Relaxed structures from a DFT study of interstitial O near the interface of amorphous Al2O3 on amorphous InGa3Zn2O8

They can include metastable forms and reference structures, such as a clean host or a free molecule. Learned potentials proposed many of the starting structures, and made any amorphous part.

A periodic cell (Al52Ga30In10O159Zn20), relaxed in r2SCAN:
271
Lattice="11 0 0 0 11 0 0 0 25.3497" pbc="T T T"
Ga 8.308 3.88 0.24
O 7.816 9.336 0.224
In 2.463 3.923 0.334
O 0.264 9.896 0.276
Zn 7.405 0.271 0.672
Zn 3.571 0.73 0.674
O 5.587 7.118 0.705
Ga 9.544 9.096 0.932
Ga 5.508 5.183 0.962
Ga 3.372 7.287 1.028
O 5.782 3.17 1.2
O 3.639 5.428 1.174
O 8.844 5.462 1.179
O 1.469 7.719 1.226
In 10.886 6.186 1.301
O 8.969 2.817 1.611
O 0.33 0.975 1.743
O 2.91 2.331 1.668
Zn 10.923 2.865 1.672
O 3.264 10.142 1.73
Zn 1.419 9.718 1.9
O 8.934 10.544 2.13
O 6.216 0.345 2.213
O 9.809 7.804 2.348
O 0.64 4.477 2.404
Ga 6.022 2.101 2.627
O 5.955 5.495 2.811
Zn 8.227 6.401 2.783
O 3.888 7.823 2.769
Ga 10.244 0.383 3.13
O 7.194 7.998 3.11
Zn 8.686 3.699 3.257
Ga 5.565 7.273 3.328
Ga 2.776 2.034 3.446
Ga 3.823 9.897 3.448
In 7.25 10.009 3.481
O 0.339 9.842 3.594
O 4.613 2.546 3.861
O 7.26 2.476 3.942
Zn 4.708 4.573 3.9
O 0.909 6.736 3.918
Ga 10.67 8.089 3.97
O 2.83 0.37 4.136
Ga 1.211 4.825 4.11
O 9.991 1.847 4.275
O 8.695 5.25 4.315
Zn 2.759 7.152 4.33
O 5.377 9.783 4.416
O 1.722 2.954 4.602
O 3.062 5.221 4.691
O 8.617 10.688 4.933
O 2.907 8.935 5.034
Zn 1.556 10.371 5.115
Ga 8.291 1.538 5.197
O 5.093 7.232 5.159
Ga 5.459 2.465 5.558
O 5.874 4.272 5.623
O 10.01 8.021 5.656
Zn 10.71 2.884 5.849
O 0.494 4.699 5.865
Ga 4.565 8.866 5.975
O 6.63 1.167 6.109
In 7.795 4.988 6.213
Zn 4.785 5.857 6.402
O 8.748 2.874 6.49
In 2.423 3.867 6.543
Zn 10.724 6.342 6.596
O 4.03 2.441 6.747
In 9.112 9.602 6.698
O 0.532 10.313 6.694
O 4.505 10.458 7.006
O 7.081 9.186 7.223
O 0.95 2.444 7.447
Ga 6.285 10.825 7.362
O 9.162 5.766 7.494
O 1.313 7.067 7.483
O 6.298 6.025 7.642
Zn 1.527 0.582 7.762
O 3.63 5.1 7.754
O 4.195 8.06 7.795
Ga 0.838 8.762 7.767
O 8.869 0.28 8.072
Ga 4.444 1.929 8.457
In 8.033 2.223 8.462
O 10.105 8.893 8.501
O 6.123 1.165 8.698
Zn 2.878 6.721 8.69
Ga 3.851 9.794 8.695
In 6.178 7.835 8.769
O 3.147 0.757 8.923
Ga 5.441 4.843 8.931
O 2.009 9.57 8.887
O 7.119 4.002 9.07
Ga 0.364 2.739 9.211
Zn 8.772 5.13 9.25
O 9.642 3.227 9.52
O 5.475 9.697 9.648
O 0.244 0.889 9.741
O 4.51 3.307 9.666
O 1.622 3.961 9.803
Ga 9.602 10.919 9.771
Ga 9.503 7.918 9.932
O 4.869 6.312 9.96
O 7.777 7.34 9.99
Zn 1.898 0.064 10.378
O 10.059 6.237 10.375
Zn 6.31 0.229 10.554
O 8.213 0.985 10.561
O 2.111 6.954 10.603
Ga 3.087 3.36 10.817
O 9.816 9.48 11.007
In 0.766 5.421 11.147
O 3.001 9.821 11.307
O 2.463 1.776 11.539
In 9.144 2.574 11.647
Zn 7.871 6.308 11.731
Ga 4.465 6.375 11.758
Ga 2.215 8.305 11.887
O 5.331 1.034 12.037
O 10.995 3.531 11.973
O 3.536 4.694 12.033
O 8.237 4.458 12.143
O 6.108 6.891 12.421
Zn 3.691 0.182 12.505
O 10.31 1.088 12.837
Ga 1.091 1.562 12.812
Ga 9.881 9.109 12.856
O 3.519 7.482 12.962
O 8.538 7.829 12.973
O 0.664 8.336 12.999
O 0.651 5.646 13.273
Ga 6.203 1.87 13.38
O 1.989 0.07 13.495
Ga 6.777 8.242 13.532
O 8.046 2.123 13.613
O 6.003 3.682 13.662
Al 0.08 4.057 13.685
Al 7.843 4.091 13.827
Zn 4.128 4.158 13.752
O 6.613 10.04 13.758
O 1.31 2.858 14.069
Al 0.746 7.058 14.268
O 9.755 10.024 14.448
Ga 9.475 0.942 14.589
O 9.573 4.03 14.599
O 7.537 5.611 14.786
Al 3.785 7.509 14.798
O 4.253 5.721 15.011
O 5.55 1.364 15.088
O 5.816 7.63 15.087
O 3.425 9.306 15.075
Al 2.06 10.479 15.13
O 2.138 6.8 15.264
O 10.386 7.28 15.327
Al 6.519 10.851 15.293
O 3.341 3.445 15.484
Al 5.924 5.815 15.623
Al 8.821 6.5 15.718
Al 1.506 2.52 15.836
O 8.103 0.388 15.904
O 10.585 1.904 15.901
Al 2.607 5.14 15.885
O 2.354 0.967 16.017
Al 10.018 8.989 15.954
O 0.748 9.649 16.034
Al 4.861 2.719 16.124
O 0.912 4.29 16.115
O 8.333 8.224 16.087
Al 9.891 3.575 16.393
O 5.887 4.148 16.465
O 5.807 9.816 16.505
Al 6.665 8.231 16.741
Al 4.142 9.372 16.716
O 9.071 5.2 16.931
O 8.177 2.88 16.961
O 4.147 7.664 17.019
O 6.777 6.4 17.176
Al 7.402 4.439 17.357
Al 8.073 1.212 17.48
O 4.442 1.962 17.613
O 2.736 5.317 17.634
O 2.992 10.214 17.626
O 1.657 2.53 17.788
Al 1.24 9.632 17.764
Al 2.812 1.043 17.892
O 10.318 9.095 18.111
O 10.414 3.462 18.207
Al 1.254 4.339 18.202
Al 2.996 6.992 18.16
O 6.651 0.603 18.336
O 1.542 7.983 18.274
O 9.47 0.789 18.482
Al 0.033 1.793 18.529
O 0.214 5.747 18.526
O 6.994 8.569 18.464
O 1.008 0.2 18.586
Al 9.575 5.08 18.95
Al 7.397 6.867 18.954
Al 10.938 7.417 19.009
O 7.639 4.835 19.066
Al 5.275 1.589 19.165
O 9.153 6.914 19.191
Al 9.556 10.214 19.342
Al 6.494 10.067 19.397
O 3.545 0.986 19.615
O 4.84 9.353 19.681
O 3.559 6.795 19.799
O 6.158 2.911 20.05
O 1.882 4.237 20.034
O 6.091 6.475 20.091
O 0.527 1.865 20.254
O 8.069 10.089 20.265
Al 1.076 0.15 20.474
Al 6.271 4.708 20.493
O 5.786 0.487 20.637
O 2.282 9.826 20.59
O 9.857 4.695 20.663
Al 3.1 5.371 20.682
O 0.637 7.264 20.735
Al 4.997 7.821 20.673
O 10.596 10.185 20.748
Al 3.975 10.584 20.662
Al 1.375 2.994 21.247
O 4.537 4.536 21.211
Al 6.58 1.891 21.496
Al 1.879 8.354 21.546
Al 0.169 5.654 21.574
O 6.311 8.597 21.653
O 3.627 8.101 21.929
Al 7.69 9.553 21.921
O 8.307 2.274 21.985
O 7.331 4.842 21.994
Al 8.976 4.066 22.115
O 2.052 5.811 22.122
O 2.775 2.377 22.173
O 1.076 0.374 22.278
O 0.306 3.83 22.37
O 4.006 10.892 22.495
Al 10.701 10.169 22.606
Al 4.042 3.589 22.703
O 9.196 9.029 22.713
O 5.625 2.564 22.824
O 10.001 6.056 22.806
O 7.163 0.031 22.913
Al 2.571 0.817 23.029
O 0.918 8.826 23.046
O 2.663 4.86 23.101
O 5.131 6.325 23.349
Al 6.702 5.702 23.42
Al 8.472 1.284 23.479
Al 4.268 7.794 23.522
Al 9.345 7.449 23.558
Al 5.437 10.713 23.556
O 10.002 0.445 23.866
O 9.255 3.791 23.953
O 7.675 7.067 24.029
Al 0.017 3.97 24.084
O 5.41 9.057 24.174
O 4.062 3.357 24.489
O 2.917 7.919 24.649
O 2.145 0.551 24.687
Al 5.724 2.574 24.726
O 6.656 4.545 24.815
Al 1.102 8.366 24.814
O 5.194 0.807 24.917
O 7.553 1.893 24.867
O 10.313 7.716 25.018
O 0.524 2.586 25.063
O 0.821 5.159 25.084
Al 6.641 8.123 25.064
Al 0.433 0.746 25.221

A periodic cell (Al52Ga30In10O159Zn20), relaxed in r2SCAN:
271
Lattice="11 0 0 0 11 0 0 0 25.3497" pbc="T T T"
O 7.815 9.312 0.239
Ga 8.27 3.897 0.293
O 0.251 9.866 0.306
In 2.444 3.854 0.398
Zn 7.479 0.27 0.722
Zn 3.564 0.654 0.695
O 5.532 7.114 0.708
Ga 5.466 5.167 0.965
Ga 3.377 7.274 1.027
Ga 9.539 9.061 0.954
O 5.744 3.144 1.211
O 3.607 5.404 1.185
O 8.864 5.452 1.221
In 10.91 6.143 1.248
O 1.464 7.682 1.212
O 2.933 2.262 1.677
O 8.898 2.801 1.659
Zn 10.85 2.822 1.734
O 3.253 10.065 1.731
O 0.307 0.942 1.794
Zn 1.403 9.672 1.923
O 8.927 10.517 2.148
O 6.214 0.312 2.207
O 9.823 7.768 2.349
O 0.695 4.434 2.351
Ga 5.998 2.063 2.628
O 5.945 5.468 2.807
Zn 8.255 6.401 2.815
O 3.876 7.78 2.793
O 7.183 7.977 3.097
Ga 10.23 0.333 3.186
Zn 8.619 3.687 3.303
Ga 5.561 7.24 3.343
Ga 2.775 1.987 3.457
Ga 3.811 9.833 3.455
In 7.237 9.984 3.498
O 0.337 9.796 3.615
O 4.603 2.512 3.871
Zn 4.715 4.538 3.91
O 0.916 6.691 3.903
O 7.223 2.431 3.97
Ga 10.675 8.04 3.977
O 2.823 0.318 4.128
Ga 1.216 4.786 4.087
O 9.976 1.829 4.295
O 8.674 5.235 4.348
Zn 2.755 7.111 4.362
O 5.369 9.749 4.418
O 1.711 2.92 4.587
O 3.063 5.179 4.695
O 8.637 10.659 4.927
O 2.906 8.896 5.056
Zn 1.56 10.335 5.131
Ga 8.284 1.506 5.221
O 5.101 7.204 5.174
Ga 5.475 2.43 5.558
O 5.876 4.244 5.632
O 9.995 7.978 5.651
O 0.49 4.672 5.843
Zn 10.692 2.872 5.863
Ga 4.572 8.84 5.991
O 6.631 1.118 6.121
In 7.785 4.971 6.254
Zn 4.783 5.826 6.411
O 8.737 2.846 6.512
In 2.423 3.845 6.53
Zn 10.725 6.31 6.599
O 4.031 2.421 6.735
In 9.114 9.569 6.706
O 0.511 10.286 6.69
O 4.509 10.435 7.01
O 7.079 9.157 7.215
O 0.949 2.43 7.445
O 1.336 7.041 7.444
Ga 6.286 10.796 7.402
O 9.179 5.727 7.517
O 6.296 6.008 7.648
Zn 1.501 0.556 7.766
O 3.623 5.076 7.757
O 4.193 8.042 7.812
Ga 0.842 8.726 7.755
O 8.853 0.245 8.1
Ga 4.434 1.919 8.45
In 8.034 2.21 8.493
O 10.111 8.819 8.469
O 6.118 1.168 8.703
Zn 2.869 6.692 8.695
Ga 3.844 9.783 8.699
In 6.175 7.821 8.774
O 3.142 0.74 8.906
Ga 5.442 4.827 8.944
O 1.998 9.558 8.872
O 7.123 3.996 9.074
Ga 0.372 2.735 9.207
Zn 8.775 5.12 9.28
O 9.655 3.224 9.542
O 5.492 9.709 9.624
O 0.243 0.884 9.732
O 4.505 3.295 9.663
O 1.611 3.961 9.819
Ga 9.586 10.944 9.805
Ga 9.502 7.907 9.925
O 4.871 6.301 9.965
O 7.774 7.34 9.991
Zn 1.899 0.056 10.366
O 10.044 6.232 10.411
Zn 6.305 0.242 10.559
O 8.207 1.018 10.576
O 2.083 6.94 10.59
Ga 3.084 3.359 10.816
O 9.809 9.481 10.988
In 0.746 5.402 11.188
O 3.017 9.81 11.276
O 2.463 1.758 11.504
In 9.174 2.607 11.673
Zn 7.879 6.322 11.737
Ga 4.477 6.373 11.762
Ga 2.21 8.301 11.856
O 5.33 1.038 12.043
O 3.549 4.691 12.029
O 0.011 3.549 12.065
O 8.21 4.465 12.128
O 6.112 6.911 12.422
Zn 3.686 0.182 12.49
O 10.307 1.057 12.798
Ga 1.081 1.552 12.771
Ga 9.884 9.13 12.841
O 3.52 7.497 12.94
O 8.543 7.847 12.975
O 0.662 8.355 12.978
O 0.696 5.667 13.293
Ga 6.215 1.872 13.381
O 1.988 0.052 13.471
Ga 6.783 8.263 13.531
O 8.058 2.126 13.614
O 6.011 3.684 13.671
Zn 4.131 4.149 13.747
Al 0.18 4.082 13.834
Al 7.851 4.109 13.821
O 6.623 10.059 13.768
O 1.396 2.8 14.026
Al 0.755 7.094 14.262
O 9.75 10.043 14.433
Ga 9.477 0.96 14.569
O 9.562 4.048 14.586
O 7.538 5.635 14.778
Al 3.791 7.532 14.767
O 4.249 5.74 14.986
O 5.565 1.378 15.093
O 5.809 7.648 15.084
O 3.433 9.318 15.085
Al 2.071 10.496 15.117
O 2.149 6.855 15.259
O 10.393 7.315 15.324
Al 6.529 10.866 15.306
O 3.353 3.467 15.486
Al 5.92 5.831 15.609
Al 8.827 6.527 15.7
Al 1.542 2.53 15.799
Al 2.587 5.17 15.837
O 8.119 0.4 15.914
O 10.592 1.929 15.86
O 0.88 4.324 15.856
Al 10.016 9.027 15.936
O 2.38 0.978 16.011
O 0.746 9.694 16.032
Al 4.875 2.741 16.114
O 8.331 8.247 16.085
Al 9.891 3.591 16.365
O 5.897 4.17 16.455
O 5.807 9.832 16.512
Al 6.656 8.242 16.736
Al 4.141 9.376 16.73
O 9.091 5.23 16.921
O 8.192 2.909 16.963
O 4.172 7.674 17.062
O 6.783 6.409 17.167
Al 7.41 4.471 17.345
Al 8.09 1.24 17.48
O 4.465 1.996 17.609
O 2.683 5.332 17.584
O 3.009 10.248 17.637
O 1.667 2.594 17.728
Al 1.258 9.691 17.76
Al 2.832 1.083 17.887
O 10.321 9.156 18.113
O 10.457 3.516 18.177
Al 2.989 6.989 18.166
O 1.556 8.026 18.237
O 6.669 0.619 18.336
Al 1.295 4.361 18.304
O 9.484 0.85 18.505
O 6.977 8.574 18.46
O 1.026 0.26 18.59
Al 0.064 1.847 18.553
O 0.25 5.797 18.559
Al 9.59 5.121 18.904
Al 7.39 6.877 18.944
Al 10.925 7.502 18.924
O 7.661 4.854 19.057
O 9.156 6.949 19.136
Al 5.298 1.614 19.159
Al 6.485 10.074 19.381
Al 9.551 10.269 19.357
O 3.58 1.025 19.605
O 4.832 9.358 19.694
O 3.545 6.74 19.81
O 1.932 4.208 20.002
O 6.193 2.916 20.065
O 6.102 6.476 20.099
O 0.601 1.949 20.263
O 8.056 10.077 20.261
Al 1.068 0.235 20.504
Al 6.321 4.712 20.517
O 5.797 0.49 20.634
O 9.887 4.776 20.631
O 2.284 9.909 20.592
O 0.532 7.507 20.677
Al 4.976 7.81 20.666
Al 3.989 10.626 20.656
Al 3.088 5.331 20.755
O 10.573 10.278 20.765
O 4.581 4.535 21.257
Al 1.357 3.117 21.365
Al 10.989 5.959 21.426
Al 6.618 1.877 21.498
Al 1.857 8.458 21.533
O 6.279 8.583 21.677
O 3.579 8.076 21.92
Al 7.662 9.544 21.918
O 8.325 2.248 22.016
O 7.382 4.814 22.014
O 1.795 5.88 21.993
Al 9.1 4.019 22.145
O 2.78 2.326 22.222
O 1.051 0.38 22.315
O 10.977 3.536 22.411
O 2.279 4.555 22.503
O 3.999 10.869 22.5
Al 10.674 10.192 22.62
Al 4.101 3.485 22.663
O 9.172 9.035 22.716
O 5.645 2.511 22.835
O 9.943 6.112 22.774
O 7.147 0.017 22.919
Al 2.554 0.771 23.063
O 0.904 8.85 23.053
O 5.095 6.301 23.34
Al 6.687 5.676 23.418
Al 8.452 1.257 23.505
Al 4.262 7.798 23.509
Al 9.29 7.468 23.584
Al 5.427 10.715 23.567
O 9.978 0.423 23.917
O 9.202 3.865 24.052
Al 10.971 3.886 24.115
O 7.631 7.057 24.055
O 5.392 9.057 24.188
O 4.054 3.444 24.451
O 2.908 7.901 24.638
O 2.121 0.515 24.72
Al 5.702 2.568 24.748
O 6.62 4.543 24.843
Al 1.097 8.356 24.81
O 5.133 0.821 24.905
O 7.529 1.863 24.89
O 0.875 5.112 24.995
O 10.306 7.693 25.016
O 0.496 2.549 25.141
Al 6.611 8.122 25.09
Al 0.413 0.714 25.268

A periodic cell (Al52Ga30In10O159Zn20, charge +1, net moment 1 μB), relaxed in r2SCAN:
271
Lattice="11 0 0 0 11 0 0 0 25.3497" pbc="T T T"
Ga 8.356 3.927 0.219
O 7.864 9.383 0.23
O 0.28 9.908 0.303
In 2.509 3.892 0.414
Zn 7.57 0.341 0.749
Zn 3.587 0.672 0.704
O 5.559 7.175 0.679
Ga 9.581 9.098 0.943
Ga 5.523 5.219 0.962
Ga 3.438 7.336 1.006
O 8.935 5.486 1.134
O 5.773 3.196 1.203
O 3.665 5.457 1.15
O 1.513 7.722 1.195
In 10.976 6.193 1.274
O 8.97 2.838 1.59
O 2.971 2.294 1.675
Zn 10.915 2.881 1.679
O 3.289 10.084 1.728
O 0.345 1.005 1.761
Zn 1.44 9.69 1.919
O 8.975 10.565 2.14
O 6.255 0.351 2.19
O 0.758 4.463 2.338
O 9.853 7.803 2.333
Ga 6.02 2.099 2.62
O 5.992 5.514 2.793
Zn 8.282 6.407 2.757
O 3.922 7.807 2.784
O 7.228 8.008 3.049
Ga 10.283 0.387 3.164
Zn 8.686 3.677 3.269
Ga 5.608 7.284 3.353
Ga 2.806 2.016 3.459
Ga 3.846 9.857 3.452
In 7.274 10.013 3.478
O 0.368 9.838 3.602
O 4.631 2.544 3.862
O 7.273 2.457 3.926
Zn 4.755 4.579 3.899
O 0.931 6.719 3.861
Ga 10.697 8.077 3.967
O 2.856 0.343 4.118
Ga 1.251 4.81 4.085
O 9.997 1.873 4.272
O 8.706 5.249 4.29
Zn 2.774 7.136 4.32
O 5.41 9.758 4.404
O 1.742 2.947 4.586
O 3.093 5.216 4.675
O 8.655 10.689 4.921
O 2.942 8.91 5.035
Zn 1.6 10.353 5.13
Ga 8.298 1.533 5.2
O 5.164 7.22 5.175
Ga 5.468 2.454 5.564
O 5.892 4.261 5.61
O 10.023 8.004 5.64
O 0.51 4.704 5.83
Zn 10.694 2.909 5.863
Ga 4.605 8.848 5.981
O 6.639 1.149 6.102
In 7.801 4.998 6.2
Zn 4.793 5.844 6.405
O 8.741 2.876 6.486
In 2.426 3.861 6.538
Zn 10.742 6.333 6.6
O 4.032 2.431 6.738
In 9.115 9.581 6.686
O 0.561 10.3 6.694
O 4.518 10.448 6.996
O 7.081 9.168 7.206
O 0.943 2.456 7.437
Ga 6.298 10.813 7.373
O 9.177 5.75 7.482
O 1.337 7.056 7.47
O 6.309 6.002 7.642
O 3.635 5.085 7.745
Zn 1.508 0.593 7.761
O 4.211 8.047 7.783
Ga 0.86 8.75 7.769
O 8.853 0.265 8.059
Ga 4.435 1.917 8.451
In 8.024 2.219 8.457
O 10.113 8.862 8.461
O 6.117 1.161 8.694
Zn 2.897 6.71 8.685
Ga 3.853 9.784 8.681
In 6.179 7.817 8.767
O 3.135 0.742 8.906
Ga 5.448 4.825 8.939
O 2.024 9.525 8.917
O 7.123 3.991 9.094
Ga 0.363 2.737 9.21
Zn 8.773 5.126 9.243
O 9.638 3.216 9.505
O 5.479 9.692 9.635
O 0.246 0.875 9.71
O 4.507 3.289 9.666
O 1.634 3.947 9.792
Ga 9.59 10.926 9.758
O 4.866 6.298 9.95
Ga 9.506 7.893 9.89
O 7.786 7.298 9.968
O 10.096 6.229 10.334
Zn 1.9 0.054 10.373
Zn 6.29 0.231 10.559
O 8.203 0.983 10.552
O 2.171 6.935 10.622
Ga 3.087 3.339 10.819
O 9.8 9.465 10.958
In 0.789 5.416 11.129
O 2.994 9.83 11.334
O 2.45 1.761 11.547
In 9.126 2.584 11.625
Zn 7.817 6.299 11.718
Ga 4.405 6.377 11.739
O 10.984 3.534 11.94
Ga 2.207 8.312 11.89
O 5.311 1.029 12.047
O 3.514 4.68 12.033
O 8.222 4.461 12.137
O 6.058 6.893 12.402
Zn 3.67 0.181 12.542
O 10.293 1.115 12.818
Ga 1.079 1.559 12.821
Ga 9.849 9.08 12.788
O 8.492 7.825 12.946
O 3.488 7.481 12.983
O 0.636 8.323 12.974
O 0.659 5.63 13.254
Ga 6.18 1.867 13.391
O 1.958 0.071 13.531
Ga 6.729 8.239 13.511
O 8.026 2.122 13.614
Al 0.052 4.052 13.645
O 5.984 3.679 13.66
Al 7.823 4.087 13.818
Zn 4.109 4.152 13.755
O 6.568 10.033 13.764
O 1.284 2.87 14.073
Al 0.736 7.04 14.24
O 9.718 10.031 14.355
Ga 9.444 0.957 14.558
O 9.562 4.042 14.587
O 7.511 5.598 14.787
Al 3.752 7.508 14.811
O 4.22 5.715 15.018
O 5.531 1.359 15.104
O 5.793 7.62 15.086
O 3.363 9.298 15.109
Al 2.002 10.476 15.17
O 2.103 6.794 15.275
O 10.347 7.274 15.264
Al 6.493 10.841 15.301
O 3.313 3.434 15.496
Al 5.895 5.802 15.616
Al 8.797 6.486 15.71
Al 1.478 2.52 15.84
Al 9.965 8.991 15.803
O 8.099 0.355 15.896
O 10.56 1.904 15.881
Al 2.592 5.136 15.889
O 2.312 0.964 16.051
Al 4.825 2.699 16.145
O 8.32 8.223 16.09
O 0.646 9.672 16.077
O 0.897 4.289 16.157
Al 9.867 3.563 16.377
O 5.849 4.135 16.468
O 5.77 9.807 16.512
Al 6.632 8.22 16.732
Al 4.098 9.373 16.741
O 8.153 2.863 16.927
O 9.051 5.189 16.927
O 4.135 7.66 17.029
O 6.761 6.383 17.168
Al 7.378 4.418 17.329
Al 8.065 1.198 17.467
O 4.407 1.943 17.642
O 2.727 5.319 17.644
O 2.929 10.199 17.651
O 1.63 2.539 17.821
Al 1.162 9.621 17.821
Al 2.764 1.032 17.924
O 10.371 3.454 18.205
Al 1.23 4.352 18.171
Al 2.972 6.998 18.16
O 6.638 0.586 18.321
O 1.51 7.952 18.263
O 10.335 9.087 18.296
O 9.45 0.805 18.502
O 6.961 8.54 18.461
O 0.98 0.224 18.633
Al 0.01 1.811 18.565
O 0.177 5.723 18.576
Al 9.535 5.033 18.941
Al 7.356 6.842 18.942
Al 10.883 7.416 19.003
O 7.603 4.778 19.051
Al 5.258 1.546 19.176
O 9.105 6.852 19.208
Al 6.47 10.046 19.373
Al 9.543 10.254 19.403
O 3.509 0.967 19.659
O 4.812 9.33 19.659
O 3.544 6.806 19.811
O 1.922 4.301 20.05
O 6.184 2.835 20.08
O 6.051 6.417 20.079
O 0.529 1.932 20.291
O 8.034 10.082 20.262
Al 1.059 0.192 20.516
Al 6.303 4.645 20.469
O 5.768 0.419 20.616
Al 3.23 5.322 20.607
O 2.207 9.807 20.621
O 9.768 4.606 20.684
O 0.535 7.263 20.735
Al 5.003 7.817 20.661
Al 3.917 10.522 20.673
O 10.535 10.316 20.83
Al 1.385 3.083 21.244
O 4.579 4.427 21.229
Al 6.646 1.752 21.483
Al 10.918 5.733 21.523
Al 1.848 8.307 21.6
O 6.333 8.543 21.643
O 3.66 8.2 21.903
Al 7.673 9.554 21.916
O 8.325 2.278 21.991
O 7.242 4.837 22.03
Al 8.851 4.076 22.143
O 1.071 0.455 22.31
O 2.748 2.482 22.255
O 0.514 4.118 22.374
O 2.68 5.594 22.369
O 3.989 10.95 22.498
Al 10.687 10.227 22.644
Al 4.224 3.392 22.65
O 1.785 6.527 22.675
O 9.169 9.076 22.747
O 5.695 2.42 22.835
O 9.767 6.092 22.753
O 7.157 0.088 22.856
Al 2.559 0.853 23.063
O 0.897 8.907 23.064
O 5.06 6.367 23.34
Al 6.648 5.77 23.432
Al 8.489 1.311 23.496
Al 4.307 7.911 23.499
Al 9.282 7.504 23.593
Al 5.434 10.816 23.558
O 10.003 0.473 23.916
O 9.315 3.771 23.917
Al 0.076 3.989 24.069
O 7.614 7.125 24.066
O 5.454 9.15 24.159
O 4.112 3.496 24.411
O 2.965 8.031 24.642
O 2.155 0.561 24.717
Al 5.748 2.597 24.774
O 6.685 4.583 24.815
Al 1.127 8.404 24.804
O 5.154 0.874 24.927
O 7.564 1.914 24.877
O 0.554 2.599 25.049
O 0.942 5.159 25.032
O 10.341 7.717 24.999
Al 6.641 8.215 25.105
Al 0.448 0.76 25.255
